Relaxed structures from a DFT study of these cases:
- (cyclopentadienyl)tris(dimethylamido)hafnium adsorbed on a full inhibitor layer of pyridine (bound by pyridine → C5H4N* + ½ H2; 4.7 per nm²) on bare Cu(111)
- the reaction HfCp(NMe2)3 → C11H22HfN3* + H* (by C-H scission; HfCp(NMe2)3 = (cyclopentadienyl)tris(dimethylamido)hafnium) at a full inhibitor layer of pyridine (bound by pyridine → C5H4N* + ½ H2; 4.7 per nm²) on bare Cu(111)
- the reaction HfCp(NMe2)3 → Hf(C5H5)(NMe2)2* + NMe2* (HfCp(NMe2)3 = (cyclopentadienyl)tris(dimethylamido)hafnium) at a full inhibitor layer of pyridine (bound by pyridine → C5H4N* + ½ H2; 4.7 per nm²) on bare Cu(111)
- the reaction [C5H4N]* + HfCp(NMe2)3 → NMe2* + [C5H4N]Hf(C5H5)(NMe2)2* (HfCp(NMe2)3 = (cyclopentadienyl)tris(dimethylamido)hafnium) at a full inhibitor layer of pyridine (bound by pyridine → C5H4N* + ½ H2; 4.7 per nm²) on bare Cu(111)
- (cyclopentadienyl)tris(dimethylamido)hafnium adsorbed on a full inhibitor layer of pyridine (bound by pyridine → C5H4N* + ½ H2; 4.7 per nm²), less one molecule per cell, on bare Cu(111)
- the reaction HfCp(NMe2)3 → C11H22HfN3* + H* (by C-H scission; HfCp(NMe2)3 = (cyclopentadienyl)tris(dimethylamido)hafnium) at a full inhibitor layer of pyridine (bound by pyridine → C5H4N* + ½ H2; 4.7 per nm²), less one molecule per cell, on bare Cu(111)
- the reaction HfCp(NMe2)3 → Hf(C5H5)(NMe2)2* + NMe2* (HfCp(NMe2)3 = (cyclopentadienyl)tris(dimethylamido)hafnium) at a full inhibitor layer of pyridine (bound by pyridine → C5H4N* + ½ H2; 4.7 per nm²), less one molecule per cell, on bare Cu(111)
- the reaction [C5H4N]* + HfCp(NMe2)3 → NMe2* + [C5H4N]Hf(C5H5)(NMe2)2* (HfCp(NMe2)3 = (cyclopentadienyl)tris(dimethylamido)hafnium) at a full inhibitor layer of pyridine (bound by pyridine → C5H4N* + ½ H2; 4.7 per nm²), less one molecule per cell, on bare Cu(111)

They can include metastable forms and reference structures, such as a clean host or a free molecule. Learned potentials proposed many of the starting structures, and made any amorphous part.

A slab (C35Cu108H28N7), relaxed in r2SCAN+rVV10 with the first 54 atoms held:
178
Lattice="13.0813 0 0 -6.5407 11.3288 0 0 0 25" pbc="T T F"
Cu 2.907 0 6
Cu 7.267 0 6
Cu 11.628 0 6
Cu 0.727 1.259 6
Cu 5.087 1.259 6
Cu 9.448 1.259 6
Cu -1.454 2.518 6
Cu 2.907 2.518 6
Cu 7.267 2.518 6
Cu 0.727 3.776 6
Cu 5.087 3.776 6
Cu 9.448 3.776 6
Cu -1.454 5.035 6
Cu 2.907 5.035 6
Cu 7.267 5.035 6
Cu -3.634 6.294 6
Cu 0.727 6.294 6
Cu 5.087 6.294 6
Cu -1.454 7.553 6
Cu 2.907 7.553 6
Cu 7.267 7.553 6
Cu -3.634 8.811 6
Cu 0.727 8.811 6
Cu 5.087 8.811 6
Cu -5.814 10.07 6
Cu -1.453 10.07 6
Cu 2.907 10.07 6
Cu 1.454 0 8.056
Cu 5.814 0 8.056
Cu 10.174 0 8.056
Cu -0.727 1.259 8.056
Cu 3.634 1.259 8.056
Cu 7.994 1.259 8.056
Cu 1.454 2.518 8.056
Cu 5.814 2.518 8.056
Cu 10.174 2.518 8.056
Cu -0.727 3.776 8.056
Cu 3.634 3.776 8.056
Cu 7.994 3.776 8.056
Cu -2.907 5.035 8.056
Cu 1.454 5.035 8.056
Cu 5.814 5.035 8.056
Cu -0.727 6.294 8.056
Cu 3.634 6.294 8.056
Cu 7.994 6.294 8.056
Cu -2.907 7.553 8.056
Cu 1.454 7.553 8.056
Cu 5.814 7.553 8.056
Cu -5.087 8.811 8.056
Cu -0.727 8.811 8.056
Cu 3.634 8.811 8.056
Cu -2.907 10.07 8.056
Cu 1.454 10.07 8.056
Cu 5.814 10.07 8.056
Cu 2.174 1.248 10.049
Cu 8.7 7.528 10.049
Cu 0.002 0.019 10.1
Cu 8.708 0.006 10.135
Cu 6.545 1.239 10.051
Cu 10.901 1.241 10.14
Cu 4.364 2.488 10.148
Cu 8.743 2.498 10.104
Cu 2.184 3.761 10.139
Cu 6.522 3.775 10.132
Cu 10.898 3.772 10.055
Cu 0.002 5.01 10.104
Cu 4.359 4.999 10.09
Cu 8.712 5.01 10.141
Cu -2.213 6.305 10.108
Cu 2.16 6.277 10.075
Cu -0.014 7.558 10.098
Cu 4.376 7.553 10.093
Cu -2.173 8.787 10.128
Cu 2.16 8.806 10.074
Cu 6.532 8.788 10.14
Cu -4.394 10.052 10.073
Cu 4.386 10.06 10.104
Cu -2.165 11.308 10.092
Cu -0.005 2.514 10.162
Cu 6.52 6.264 10.152
Cu -0.015 10.049 10.153
Cu 7.295 2.479 12.041
Cu 2.89 7.561 12.041
Cu -3.643 11.273 12.035
Cu 2.929 2.402 12.141
Cu -1.482 5.071 12.057
Cu 2.886 5.099 12.129
Cu 0.694 6.312 12.107
Cu -3.691 8.804 12.057
Cu 2.939 10.043 12.071
Cu -5.807 10.101 12.141
Cu 7.236 -0.001 12.198
Cu 11.693 0.036 12.166
Cu 9.41 1.136 12.212
Cu 5.154 1.208 12.155
Cu 0.793 1.274 12.195
Cu -1.461 2.591 12.164
Cu 5.078 3.658 12.228
Cu 9.509 3.771 12.171
Cu 0.699 3.885 12.232
Cu 7.251 4.903 12.218
Cu 5.03 6.258 12.156
Cu 9.415 6.339 12.168
Cu -1.478 7.495 12.239
Cu 7.283 7.535 12.164
Cu 5.079 8.723 12.214
Cu 0.811 8.842 12.178
Cu -1.561 9.961 12.201
C 6.058 0.362 13.845
C 1.816 2.114 13.825
C 10.41 2.907 13.826
C 4.069 5.534 13.793
C 8.1 6.797 13.836
C 5.639 10.692 13.929
C -0.633 7.506 14.003
N 9.761 1.725 14.076
N 1.191 3.309 14.079
N 4.582 4.292 14.07
N 7.68 5.512 14.078
N 0.486 8.29 14.058
N 5.506 9.337 14.068
N -1.324 10.634 14.069
H 2.754 0.411 14.736
H -1.666 4.555 14.741
H 3.16 7.274 14.65
H 7.182 1.911 14.8
H -4.268 8.598 14.752
C 2.26 1.358 14.924
C 10.875 3.638 14.93
C 3.58 6.299 14.867
C 8.51 7.571 14.935
C 6.523 1.068 14.967
H -0.563 1.196 14.994
C 12.42 0.121 15.083
H 1.969 9.218 15.14
H -2.049 6.434 15.207
C -1.132 7.008 15.219
C 1.096 8.573 15.213
C 9.59 1.268 15.313
C 1.006 3.75 15.323
C 4.624 3.829 15.32
C 7.701 4.994 15.305
H 5.586 7.659 15.258
C 5.646 8.74 15.255
C -1.722 10.3 15.294
H 9.106 0.301 15.403
H 4.996 2.82 15.442
H 7.388 3.96 15.397
H 0.539 4.725 15.424
H -2.396 9.454 15.363
C 2.048 1.798 16.222
C 10.658 3.194 16.228
C 3.666 5.842 16.172
C 8.499 7.049 16.22
C 6.15 0.701 16.252
C 5.968 10.843 16.327
C 10 1.986 16.43
C 1.404 3.012 16.43
C 4.205 4.581 16.406
C 8.097 5.732 16.413
C -0.498 7.283 16.422
C 0.646 8.079 16.425
C 5.863 9.459 16.419
C -1.273 10.969 16.425
H 3.307 6.455 16.992
H 2.386 1.2 17.062
H 6.534 1.246 17.11
H -2.071 3.779 17.072
H -4.28 7.663 17.063
H 12.673 0.118 17.215
H 1.163 8.333 17.342
H 9.832 1.586 17.422
H 1.233 3.402 17.426
H 4.274 4.167 17.404
H 8.089 5.275 17.395
H -0.901 6.897 17.353
H 5.961 8.938 17.363
H -1.598 10.651 17.408

A slab (C46Cu108H51HfN10, net moment 1 μB), relaxed in r2SCAN+rVV10 with the first 54 atoms held:
216
Lattice="13.0813 0 0 -6.5407 11.3288 0 0 0 30" pbc="T T F"
Cu 2.907 0 6
Cu 7.267 0 6
Cu 11.628 0 6
Cu 0.727 1.259 6
Cu 5.087 1.259 6
Cu 9.448 1.259 6
Cu -1.454 2.518 6
Cu 2.907 2.518 6
Cu 7.267 2.518 6
Cu 0.727 3.776 6
Cu 5.087 3.776 6
Cu 9.448 3.776 6
Cu -1.454 5.035 6
Cu 2.907 5.035 6
Cu 7.267 5.035 6
Cu -3.634 6.294 6
Cu 0.727 6.294 6
Cu 5.087 6.294 6
Cu -1.454 7.553 6
Cu 2.907 7.553 6
Cu 7.267 7.553 6
Cu -3.634 8.811 6
Cu 0.727 8.811 6
Cu 5.087 8.811 6
Cu -5.814 10.07 6
Cu -1.453 10.07 6
Cu 2.907 10.07 6
Cu 1.454 0 8.056
Cu 5.814 0 8.056
Cu 10.174 0 8.056
Cu -0.727 1.259 8.056
Cu 3.634 1.259 8.056
Cu 7.994 1.259 8.056
Cu 1.454 2.518 8.056
Cu 5.814 2.518 8.056
Cu 10.174 2.518 8.056
Cu -0.727 3.776 8.056
Cu 3.634 3.776 8.056
Cu 7.994 3.776 8.056
Cu -2.907 5.035 8.056
Cu 1.454 5.035 8.056
Cu 5.814 5.035 8.056
Cu -0.727 6.294 8.056
Cu 3.634 6.294 8.056
Cu 7.994 6.294 8.056
Cu -2.907 7.553 8.056
Cu 1.454 7.553 8.056
Cu 5.814 7.553 8.056
Cu -5.087 8.811 8.056
Cu -0.727 8.811 8.056
Cu 3.634 8.811 8.056
Cu -2.907 10.07 8.056
Cu 1.454 10.07 8.056
Cu 5.814 10.07 8.056
Cu 2.175 1.249 10.048
Cu 6.545 1.24 10.05
Cu 8.698 7.53 10.048
Cu 0.006 0.019 10.099
Cu 10.901 1.242 10.138
Cu 4.367 2.491 10.148
Cu 8.741 2.498 10.103
Cu 2.186 3.765 10.14
Cu 6.523 3.776 10.134
Cu 10.896 3.769 10.058
Cu 0.003 5.007 10.1
Cu 4.357 5 10.094
Cu 8.713 5.005 10.143
Cu -2.214 6.301 10.096
Cu 2.168 6.287 10.092
Cu -0.012 7.556 10.089
Cu 4.38 7.55 10.09
Cu -2.177 8.791 10.12
Cu 2.15 8.806 10.057
Cu -4.4 10.053 10.074
Cu 4.384 10.065 10.107
Cu -2.164 11.31 10.092
Cu 2.169 11.324 10.143
Cu -0.002 2.514 10.166
Cu 6.523 6.265 10.151
Cu 6.518 8.792 10.164
Cu -0.014 10.05 10.151
Cu 7.296 2.476 12.041
Cu -3.643 11.275 12.033
Cu 2.937 2.408 12.133
Cu -1.481 5.069 12.054
Cu 2.898 5.104 12.15
Cu 0.691 6.312 12.103
Cu 5.048 6.25 12.147
Cu 2.88 7.558 12.059
Cu -3.692 8.805 12.05
Cu 2.917 10.052 12.099
Cu 7.232 -0.001 12.196
Cu 11.705 0.048 12.16
Cu 9.412 1.137 12.202
Cu 5.152 1.208 12.158
Cu 0.804 1.283 12.206
Cu -1.453 2.593 12.167
Cu 5.08 3.658 12.235
Cu 9.516 3.759 12.184
Cu 0.707 3.888 12.235
Cu 7.258 4.895 12.221
Cu 9.411 6.332 12.155
Cu -1.494 7.495 12.193
Cu 7.283 7.532 12.172
Cu 0.769 8.839 12.166
Cu -1.567 9.965 12.204
Cu -5.802 10.106 12.158
Cu 5.08 8.726 12.285
H 3.437 8.78 13.041
C 6.061 0.359 13.843
C 1.867 2.147 13.83
C 10.428 2.867 13.839
C 4.139 5.563 13.816
C 8.145 6.776 13.828
C -0.66 7.467 13.948
C 5.78 10.748 13.911
N 0.462 8.24 14.048
N 9.774 1.685 14.071
N 1.227 3.335 14.083
N 4.613 4.303 14.081
N 7.699 5.5 14.08
N 5.727 9.393 14.081
N -1.306 10.62 14.077
H 2.846 0.467 14.742
H 3.322 7.335 14.7
H -4.149 8.553 14.726
H 7.184 1.919 14.785
H -1.622 4.483 14.782
H -0.516 1.289 14.942
C 2.341 1.408 14.928
C 3.708 6.345 14.904
C 8.601 7.537 14.918
C 12.541 0.211 15.047
C 6.532 1.072 14.959
C 10.905 3.572 14.955
H -2.098 6.348 15.076
C -1.177 6.912 15.129
C 1.066 8.453 15.221
H 1.942 9.098 15.188
C 9.606 1.205 15.301
C 1.058 3.786 15.326
C 4.668 3.838 15.331
C 7.73 4.984 15.307
H 5.877 7.74 15.3
C 5.921 8.823 15.272
C -1.677 10.277 15.308
H 9.119 0.237 15.375
H 5.011 2.818 15.443
H 7.396 3.957 15.407
H 0.578 4.754 15.426
H -2.333 9.417 15.388
C 6.173 0.706 16.248
C 2.147 1.859 16.225
C 10.688 3.106 16.245
C 3.801 5.879 16.205
C 8.601 7.017 16.204
C -0.545 7.107 16.345
C 6.185 10.96 16.291
C 10.023 1.899 16.43
C 1.487 3.066 16.433
C 4.3 4.601 16.427
C 8.166 5.712 16.407
C 0.61 7.886 16.401
C 6.165 9.575 16.409
C -1.23 10.959 16.433
H 3.476 6.497 17.038
H -4.14 7.621 17.04
H 2.513 1.277 17.065
H 6.56 1.26 17.099
H -2.032 3.673 17.098
H 12.891 0.261 17.159
H -0.953 6.658 17.246
H 1.134 8.057 17.335
H 3.415 9.355 17.344
H 9.857 1.478 17.415
H 1.331 3.466 17.428
H 4.377 4.186 17.426
H 8.164 5.257 17.39
H 6.342 9.078 17.356
H -1.546 10.64 17.42
H 0.996 10.28 18.071
C 3.208 10.017 18.174
H 1.047 5.998 18.523
H 5.008 7.71 18.481
C 1.932 10.506 18.56
H 5.228 10.355 19.042
H -0.614 7.888 19.078
C 4.169 10.561 19.057
H 2.545 5.938 19.463
C 1.482 6.184 19.516
C 5.174 7.345 19.483
C 8.654 0.021 19.683
H 6.017 6.693 19.686
N 1.303 7.554 19.948
C 10.038 0.055 19.986
C -0.099 7.913 20.05
H 7.872 0.54 20.218
H 1.002 5.481 20.216
Hf 2.68 8.991 20.391
N 4.338 7.723 20.485
H -0.212 8.925 20.454
H -0.637 7.232 20.727
H 10.504 0.602 20.791
H 4.451 5.982 21.684
C 4.617 7.064 21.76
H 5.658 7.227 22.062
N 2.123 9.481 22.304
H 9.102 0.205 22.47
H 3.974 7.458 22.546
H 1.458 7.495 22.576
C 1.532 8.435 23.127
C 2.152 10.717 23.058
H 1.142 11.007 23.386
H 0.519 8.713 23.457
H 2.127 8.253 24.035
H 2.764 10.618 23.967

A slab (C41Cu108H47HfN9), relaxed in r2SCAN+rVV10 with the first 54 atoms held:
206
Lattice="13.0813 0 0 -6.5407 11.3288 0 0 0 30" pbc="T T F"
Cu 2.907 0 6
Cu 7.267 0 6
Cu 11.628 0 6
Cu 0.727 1.259 6
Cu 5.087 1.259 6
Cu 9.448 1.259 6
Cu -1.454 2.518 6
Cu 2.907 2.518 6
Cu 7.267 2.518 6
Cu 0.727 3.776 6
Cu 5.087 3.776 6
Cu 9.448 3.776 6
Cu -1.454 5.035 6
Cu 2.907 5.035 6
Cu 7.267 5.035 6
Cu -3.634 6.294 6
Cu 0.727 6.294 6
Cu 5.087 6.294 6
Cu -1.454 7.553 6
Cu 2.907 7.553 6
Cu 7.267 7.553 6
Cu -3.634 8.811 6
Cu 0.727 8.811 6
Cu 5.087 8.811 6
Cu -5.814 10.07 6
Cu -1.453 10.07 6
Cu 2.907 10.07 6
Cu 1.454 0 8.056
Cu 5.814 0 8.056
Cu 10.174 0 8.056
Cu -0.727 1.259 8.056
Cu 3.634 1.259 8.056
Cu 7.994 1.259 8.056
Cu 1.454 2.518 8.056
Cu 5.814 2.518 8.056
Cu 10.174 2.518 8.056
Cu -0.727 3.776 8.056
Cu 3.634 3.776 8.056
Cu 7.994 3.776 8.056
Cu -2.907 5.035 8.056
Cu 1.454 5.035 8.056
Cu 5.814 5.035 8.056
Cu -0.727 6.294 8.056
Cu 3.634 6.294 8.056
Cu 7.994 6.294 8.056
Cu -2.907 7.553 8.056
Cu 1.454 7.553 8.056
Cu 5.814 7.553 8.056
Cu -5.087 8.811 8.056
Cu -0.727 8.811 8.056
Cu 3.634 8.811 8.056
Cu -2.907 10.07 8.056
Cu 1.454 10.07 8.056
Cu 5.814 10.07 8.056
Cu 2.171 1.245 10.046
Cu 6.55 1.241 10.047
Cu -0.003 0.011 10.096
Cu 8.714 0.005 10.13
Cu 10.907 1.248 10.144
Cu 4.361 2.488 10.142
Cu 8.748 2.501 10.1
Cu 6.519 3.776 10.129
Cu 10.899 3.772 10.064
Cu 0.007 4.998 10.116
Cu 4.356 4.999 10.095
Cu 8.707 5.018 10.15
Cu -2.221 6.287 10.095
Cu 2.175 6.269 10.072
Cu -0.012 7.538 10.064
Cu 8.702 7.531 10.051
Cu 4.366 7.55 10.11
Cu -2.176 8.817 10.115
Cu 2.172 8.8 10.065
Cu 6.526 8.784 10.142
Cu -4.398 10.048 10.074
Cu -0.024 10.063 10.125
Cu 4.375 10.059 10.119
Cu -2.164 11.31 10.1
Cu -0.009 2.514 10.174
Cu 2.179 3.761 10.153
Cu 6.519 6.271 10.154
Cu 7.296 2.474 12.026
Cu -3.63 11.264 12.035
Cu 5.158 1.194 12.141
Cu 2.924 2.392 12.133
Cu -1.469 5.106 12.087
Cu 2.878 5.105 12.143
Cu 0.696 6.332 12.109
Cu -1.452 7.536 12.11
Cu 2.844 7.571 12.081
Cu -3.665 8.815 12.066
Cu 0.716 8.787 12.101
Cu 2.881 10.007 12.09
Cu -5.799 10.086 12.138
Cu 11.684 0.027 12.165
Cu 9.423 1.123 12.199
Cu 0.783 1.253 12.176
Cu -1.468 2.617 12.188
Cu 5.067 3.646 12.225
Cu 9.498 3.785 12.16
Cu 7.234 4.906 12.211
Cu 5.026 6.263 12.155
Cu -3.626 6.363 12.193
Cu 7.313 7.529 12.173
Cu 5.077 8.719 12.217
Cu 0.703 11.295 12.185
Cu 0.691 3.892 12.278
Cu -1.528 9.947 12.302
C 6.108 0.423 13.823
C 1.835 2.038 13.805
C 10.284 2.983 13.846
C 4.143 5.552 13.806
C 8.209 6.729 13.842
C 5.625 10.684 13.926
N 9.779 1.725 14.049
N 1.169 3.202 14.102
N 4.521 4.258 14.06
N 7.629 5.505 14.072
N 5.537 9.325 14.064
N -1.241 10.696 14.165
H 2.802 0.316 14.645
H 7.243 2.068 14.589
H 3.39 7.352 14.683
H -2.102 4.754 14.833
H -4.035 8.461 14.79
C 2.275 1.236 14.873
C 6.619 1.223 14.858
C 3.687 6.33 14.885
H 1.273 7.428 14.881
H 0.563 9.033 14.886
H -0.62 1.196 14.992
C 10.602 3.748 14.981
C 8.605 7.484 14.96
H -1.577 7.716 15.046
C 12.392 0.118 15.081
H -0.661 6.242 15.198
H 5.702 7.648 15.247
C 5.721 8.73 15.245
H 9.246 0.198 15.318
C 9.623 1.216 15.269
C 4.436 3.748 15.291
C 7.469 5.03 15.305
H 4.707 2.706 15.396
C 0.926 3.552 15.365
H 7.025 4.045 15.387
C -1.557 10.457 15.437
H 0.412 4.499 15.499
C 0.961 8.247 15.544
H -2.226 9.623 15.62
C -1.074 7.076 15.788
H 1.85 8.639 16.045
C 6.343 0.938 16.186
C 2.017 1.593 16.186
C 3.645 5.823 16.173
C 8.411 7.006 16.249
C 10.401 3.242 16.259
C 5.968 10.841 16.323
C 9.911 1.95 16.413
C 1.317 2.767 16.442
C 4.028 4.501 16.382
C 7.836 5.754 16.431
C 5.922 9.454 16.409
H -1.841 6.685 16.463
N -0.03 7.777 16.499
C -1.044 11.208 16.488
H 2.353 0.96 17.002
H 6.776 1.544 16.978
H 3.306 6.447 16.996
H 10.622 3.848 17.132
H -4.388 7.609 17.106
H 12.652 0.119 17.212
H 9.763 1.509 17.391
H 3.995 4.042 17.363
H 7.667 5.34 17.417
H 6.05 8.934 17.35
H 1.094 3.08 17.454
H -0.253 4.873 17.473
H -1.264 10.931 17.51
H 2.965 10.001 17.6
H -2.585 8.711 17.915
H 1.228 10.194 17.889
C 2.175 9.894 18.359
C -0.152 5.311 18.453
Hf 0.245 7.783 18.522
H 4.173 8.191 18.736
H -2.881 10.206 18.81
H 2.028 5.151 18.86
H -2.24 5.942 18.913
N 2.099 8.531 18.869
C -2.446 9.195 18.887
C 1.047 5.468 19.183
C -1.202 5.88 19.211
N -1.047 9.234 19.234
H 2.381 10.614 19.166
C 3.349 8.125 19.461
H -3.054 8.647 19.63
H 3.296 7.096 19.815
H 3.621 8.766 20.314
C 0.732 6.121 20.403
C -0.654 6.373 20.421
H -1.153 10.992 20.401
C -0.825 9.942 20.472
H 0.238 9.945 20.727
H 1.433 6.399 21.176
H -1.2 6.878 21.203
H -1.372 9.497 21.321

A slab (C41Cu108H47HfN9), relaxed in r2SCAN+rVV10 with the first 54 atoms held:
206
Lattice="13.0813 0 0 -6.5407 11.3288 0 0 0 30" pbc="T T F"
Cu 2.907 0 6
Cu 7.267 0 6
Cu 11.628 0 6
Cu 0.727 1.259 6
Cu 5.087 1.259 6
Cu 9.448 1.259 6
Cu -1.454 2.518 6
Cu 2.907 2.518 6
Cu 7.267 2.518 6
Cu 0.727 3.776 6
Cu 5.087 3.776 6
Cu 9.448 3.776 6
Cu -1.454 5.035 6
Cu 2.907 5.035 6
Cu 7.267 5.035 6
Cu -3.634 6.294 6
Cu 0.727 6.294 6
Cu 5.087 6.294 6
Cu -1.454 7.553 6
Cu 2.907 7.553 6
Cu 7.267 7.553 6
Cu -3.634 8.811 6
Cu 0.727 8.811 6
Cu 5.087 8.811 6
Cu -5.814 10.07 6
Cu -1.453 10.07 6
Cu 2.907 10.07 6
Cu 1.454 0 8.056
Cu 5.814 0 8.056
Cu 10.174 0 8.056
Cu -0.727 1.259 8.056
Cu 3.634 1.259 8.056
Cu 7.994 1.259 8.056
Cu 1.454 2.518 8.056
Cu 5.814 2.518 8.056
Cu 10.174 2.518 8.056
Cu -0.727 3.776 8.056
Cu 3.634 3.776 8.056
Cu 7.994 3.776 8.056
Cu -2.907 5.035 8.056
Cu 1.454 5.035 8.056
Cu 5.814 5.035 8.056
Cu -0.727 6.294 8.056
Cu 3.634 6.294 8.056
Cu 7.994 6.294 8.056
Cu -2.907 7.553 8.056
Cu 1.454 7.553 8.056
Cu 5.814 7.553 8.056
Cu -5.087 8.811 8.056
Cu -0.727 8.811 8.056
Cu 3.634 8.811 8.056
Cu -2.907 10.07 8.056
Cu 1.454 10.07 8.056
Cu 5.814 10.07 8.056
Cu 2.17 1.241 10.047
Cu 6.547 1.238 10.05
Cu 8.701 7.529 10.045
Cu 8.715 0.008 10.138
Cu 13.075 0.009 10.095
Cu 10.903 1.245 10.145
Cu 4.36 2.481 10.143
Cu 8.744 2.498 10.096
Cu 2.175 3.754 10.144
Cu 6.517 3.771 10.128
Cu 10.9 3.771 10.057
Cu 0.008 4.995 10.112
Cu 4.354 4.99 10.087
Cu 8.701 5.019 10.134
Cu -2.22 6.282 10.09
Cu 2.173 6.268 10.068
Cu 6.517 6.267 10.142
Cu -0.01 7.537 10.064
Cu 4.363 7.546 10.105
Cu -2.176 8.808 10.105
Cu 2.173 8.802 10.064
Cu 6.523 8.783 10.133
Cu -4.399 10.046 10.072
Cu -0.02 10.061 10.12
Cu 4.373 10.058 10.117
Cu -2.165 11.305 10.099
Cu -0.01 2.509 10.164
Cu 7.299 2.472 12.033
Cu -3.632 11.261 12.039
Cu 2.921 2.389 12.137
Cu 9.494 3.799 12.128
Cu -1.467 5.101 12.084
Cu 2.875 5.09 12.124
Cu 5.023 6.246 12.136
Cu 0.698 6.325 12.109
Cu -1.448 7.524 12.105
Cu 2.84 7.568 12.076
Cu -3.669 8.813 12.059
Cu 0.722 8.782 12.102
Cu 2.884 10.011 12.094
Cu -5.805 10.084 12.133
Cu 11.68 0.025 12.17
Cu 9.427 1.135 12.225
Cu 5.161 1.18 12.15
Cu 0.782 1.25 12.168
Cu -1.471 2.613 12.173
Cu 5.073 3.63 12.23
Cu 7.227 4.909 12.208
Cu -3.626 6.366 12.177
Cu 7.311 7.526 12.154
Cu 5.077 8.706 12.206
Cu 0.71 11.299 12.188
Cu 0.685 3.881 12.27
Cu -1.523 9.931 12.258
C 6.095 0.371 13.834
C 1.853 2.056 13.814
C 10.281 3.067 13.825
C 4.117 5.52 13.77
C 8.239 6.727 13.821
C 5.598 10.664 13.931
N 9.773 1.815 14.064
N 1.127 3.185 14.103
N 4.522 4.243 14.067
N 7.632 5.52 14.065
N 5.513 9.305 14.057
N -1.208 10.595 14.125
H 3.305 7.324 14.575
H 2.87 0.366 14.669
H 7.136 2.036 14.688
H -3.991 8.465 14.745
H -2.084 4.865 14.757
C 3.635 6.32 14.819
C 6.536 1.16 14.909
C 2.289 1.257 14.887
C 10.613 3.864 14.935
C 8.641 7.494 14.929
H -0.648 1.166 15.013
H -0.394 7.827 14.989
C 12.358 0.088 15.093
H 0.92 6.69 15.239
H 5.669 7.618 15.227
C 5.684 8.7 15.236
H 1.13 9.613 15.206
C 9.623 1.344 15.3
C 4.42 3.765 15.31
C 7.457 5.066 15.305
H 9.244 0.33 15.381
H 4.701 2.729 15.447
C 0.813 3.5 15.361
H 6.991 4.093 15.398
C -1.537 10.287 15.378
H 0.233 4.407 15.492
H -2.146 9.398 15.507
H 2.551 8.706 15.722
C 0.162 7.287 15.77
C 3.605 5.858 16.122
C 1.619 9.16 16.081
C 6.216 0.831 16.217
C 1.968 1.583 16.194
C 10.423 3.393 16.226
H -0.541 6.595 16.25
C 8.431 7.04 16.223
C 5.918 10.802 16.332
C 9.922 2.11 16.419
C 1.202 2.716 16.44
C 3.993 4.545 16.374
C 7.833 5.8 16.42
C 5.868 9.414 16.409
C -1.117 11.044 16.465
N 0.746 8.196 16.737
H 1.898 9.963 16.766
H 3.263 6.512 16.919
H 2.303 0.953 17.013
H 6.578 1.443 17.039
H 10.656 4.022 17.08
H -4.37 7.654 17.071
H 12.596 0.072 17.227
H 5.98 8.887 17.349
H 9.778 1.699 17.411
H 0.914 2.998 17.446
H 3.947 4.117 17.369
H 7.658 5.403 17.413
H 1.376 5.284 17.515
H -2.123 8.17 17.534
H -1.368 10.736 17.472
H -3.052 9.427 18.364
H -1.101 5.475 18.547
C 1.125 5.615 18.511
C -2.37 8.573 18.521
H 2.483 11.205 18.643
H 0.753 10.834 18.727
Hf 0.629 8.059 18.77
C -0.177 5.718 19.053
H -2.953 7.802 19.059
N -1.174 8.951 19.231
C 1.703 10.737 19.263
H 3.112 6.125 19.372
C 2.039 6.072 19.486
N 2.011 9.342 19.538
H 4.091 9.66 19.676
H 1.622 11.323 20.191
C 3.257 9.237 20.258
C -0.066 6.227 20.372
H 3.499 8.198 20.477
C -1.475 9.494 20.535
H -2.063 10.423 20.461
C 1.3 6.446 20.638
H -0.887 6.435 21.042
H -0.555 9.729 21.078
H -2.063 8.798 21.157
H 3.223 9.787 21.211
H 1.709 6.854 21.551
